Relaxed crystal structures

FeSeCl7 (P1), relaxed in r2SCAN+rVV10:
{"group": "P1", "cell": {"a": 6.27, "b": 8.128, "c": 9.647, "alpha": 85.26, "beta": 77.48, "gamma": 82.99}, "sites": [["Fe", "1a", 0, 0, 0], ["Fe", "1a", 0.2652, 0.4296, 0.4357], ["Se", "1a", 0.4574, 0.3915, 0.9553], ["Se", "1a", 0.6831, 0.8262, 0.4283], ["Cl", "1a", 0.0483, 0.6436, 0.5329], ["Cl", "1a", 0.1804, 0.3634, 0.2383], ["Cl", "1a", 0.1715, 0.5026, 0.8756], ["Cl", "1a", 0.2233, 0.2202, 0.5883], ["Cl", "1a", 0.3453, 0.0582, 0.9486], ["Cl", "1a", 0.4282, 0.9244, 0.3146], ["Cl", "1a", 0.4839, 0.8082, 0.6411], ["Cl", "1a", 0.5687, 0.6197, 0.0022], ["Cl", "1a", 0.6093, 0.49, 0.3882], ["Cl", "1a", 0.6819, 0.3562, 0.7528], ["Cl", "1a", 0.7826, 0.2151, 0.0933], ["Cl", "1a", 0.8175, 0.0542, 0.4488], ["Cl", "1a", 0.9128, 0.9192, 0.8148], ["Cl", "1a", 0.9875, 0.7889, 0.1621]]}

Li2FeCl4 (Cmmm), relaxed in r2SCAN+rVV10:
{"group": "Cmmm", "cell": {"a": 7.218, "b": 10.148, "c": 3.553}, "sites": [["Fe", "2a", 0, 0, 0], ["Li", "4f", 0.25, 0.25, 0.5], ["Cl", "4h", 0.2385, 0, 0.5], ["Cl", "4i", 0, 0.2415, 0]]}

Mn2FeCl7 (P-1), relaxed in r2SCAN+rVV10:
{"group": "P-1", "cell": {"a": 9.255, "b": 9.437, "c": 5.676, "alpha": 88.94, "beta": 89.64, "gamma": 120.25}, "sites": [["Fe", "2i", 0.1462, 0.4154, 0.4994], ["Mn", "2i", 0.2687, 0.8496, 0.0015], ["Mn", "2i", 0.4074, 0.2734, -0.0047], ["Cl", "2i", 0.1888, 0.246, 0.2675], ["Cl", "2i", 0.3321, 0.6615, 0.2523], ["Cl", "2i", 0.4786, 0.0966, 0.2393], ["Cl", "2i", 0.6188, 0.5172, 0.2485], ["Cl", "2i", 0.7669, 0.9574, 0.2348], ["Cl", "2i", 0.9123, 0.3916, 0.269], ["Cl", "2i", 0.034, 0.7965, 0.2531]]}

Mn2FeCl7 (P1), relaxed in r2SCAN+rVV10:
{"group": "P1", "cell": {"a": 9.292, "b": 9.407, "c": 5.684, "alpha": 90.08, "beta": 90.36, "gamma": 120.2}, "sites": [["Fe", "1a", 0.138, 0.413, 0.5], ["Fe", "1a", 0.2806, 0.8721, 0.5066], ["Mn", "1a", 0.408, 0.2711, 0.0108], ["Mn", "1a", 0.5732, 0.7186, 0.0022], ["Mn", "1a", 0.73, 0.1437, -0.0016], ["Mn", "1a", 0.8737, 0.5936, 0.0087], ["Cl", "1a", 0.1832, 0.2444, 0.2585], ["Cl", "1a", 0.3255, 0.6658, 0.2801], ["Cl", "1a", 0.474, 0.0931, 0.2675], ["Cl", "1a", 0.6119, 0.5189, 0.2463], ["Cl", "1a", 0.7544, 0.9541, 0.2402], ["Cl", "1a", 0.9106, 0.3894, 0.2574], ["Cl", "1a", 0.059, 0.8182, 0.2667], ["Cl", "1a", 0.8033, 0.753, 0.7609], ["Cl", "1a", 0.6661, 0.3306, 0.7829], ["Cl", "1a", 0.5167, 0.9057, 0.7505], ["Cl", "1a", 0.3733, 0.4721, 0.7548], ["Cl", "1a", 0.2337, 0.0379, 0.754], ["Cl", "1a", 0.1063, 0.6221, 0.7406], ["Cl", "1a", 0.9601, 0.2021, 0.7355]]}

CuFeCl4 (Cmcm), relaxed in r2SCAN+rVV10:
{"group": "Cmcm", "cell": {"a": 6.926, "b": 9.803, "c": 7.249}, "sites": [["Fe", "4a", 0, 0, 0], ["Cu", "4c", 0, 0.3509, 0.25], ["Cl", "8f", 0, 0.2332, -0.0122], ["Cl", "8g", 0.257, 0.505, 0.25]]}

MnFe2Cl7 (P1), relaxed in r2SCAN+rVV10:
{"group": "P1", "cell": {"a": 9.201, "b": 9.264, "c": 5.723, "alpha": 91.2, "beta": 88.75, "gamma": 119.97}, "sites": [["Mn", "1a", 0.138, 0.418, 0.5], ["Mn", "1a", 0.2785, 0.8739, 0.4889], ["Fe", "1a", 0.4075, 0.2781, 0.0029], ["Fe", "1a", 0.5827, 0.736, -0.0006], ["Fe", "1a", 0.7279, 0.1342, -0.0072], ["Fe", "1a", 0.8716, 0.5913, 0.0059], ["Cl", "1a", 0.1923, 0.2359, 0.2554], ["Cl", "1a", 0.3362, 0.6727, 0.2623], ["Cl", "1a", 0.4849, 0.1094, 0.2448], ["Cl", "1a", 0.6121, 0.5281, 0.2333], ["Cl", "1a", 0.7547, 0.9569, 0.2461], ["Cl", "1a", 0.9014, 0.3837, 0.2386], ["Cl", "1a", 0.0389, 0.8087, 0.2505], ["Cl", "1a", 0.8011, 0.7532, 0.7637], ["Cl", "1a", 0.6698, 0.3353, 0.7825], ["Cl", "1a", 0.5244, 0.9075, 0.7587], ["Cl", "1a", 0.3828, 0.4802, 0.7689], ["Cl", "1a", 0.2434, 0.0595, 0.7545], ["Cl", "1a", 0.097, 0.6249, 0.7416], ["Cl", "1a", 0.9462, 0.1869, 0.7439]]}

Mn3Fe2Cl12 (R-3), relaxed in r2SCAN+rVV10:
{"group": "R-3", "cell": {"a": 6.098, "c": 33.352}, "sites": [["Mn", "3a", 0, 0, 0], ["Mn", "6c", 0, 0, 0.1662], ["Fe", "6c", 0, 0, 0.4088], ["Cl", "18f", 0.3285, 0.99, 0.0422], ["Cl", "18f", 0.6593, 0.9949, 0.1242]]}

MnFe2Cl7 (P-1), relaxed in r2SCAN+rVV10:
{"group": "P-1", "cell": {"a": 9.25, "b": 9.241, "c": 5.695, "alpha": 90.77, "beta": 88.88, "gamma": 120.5}, "sites": [["Mn", "2i", 0.153, 0.4264, 0.4975], ["Fe", "2i", 0.2648, 0.8626, 0.0103], ["Fe", "2i", 0.4076, 0.2682, 0.0095], ["Cl", "2i", 0.1937, 0.2318, 0.2583], ["Cl", "2i", 0.3372, 0.6736, 0.2318], ["Cl", "2i", 0.4811, 0.096, 0.2367], ["Cl", "2i", 0.6097, 0.5245, 0.2366], ["Cl", "2i", 0.7567, 0.9546, 0.2434], ["Cl", "2i", 0.903, 0.3784, 0.2583], ["Cl", "2i", 0.0457, 0.8086, 0.2493]]}
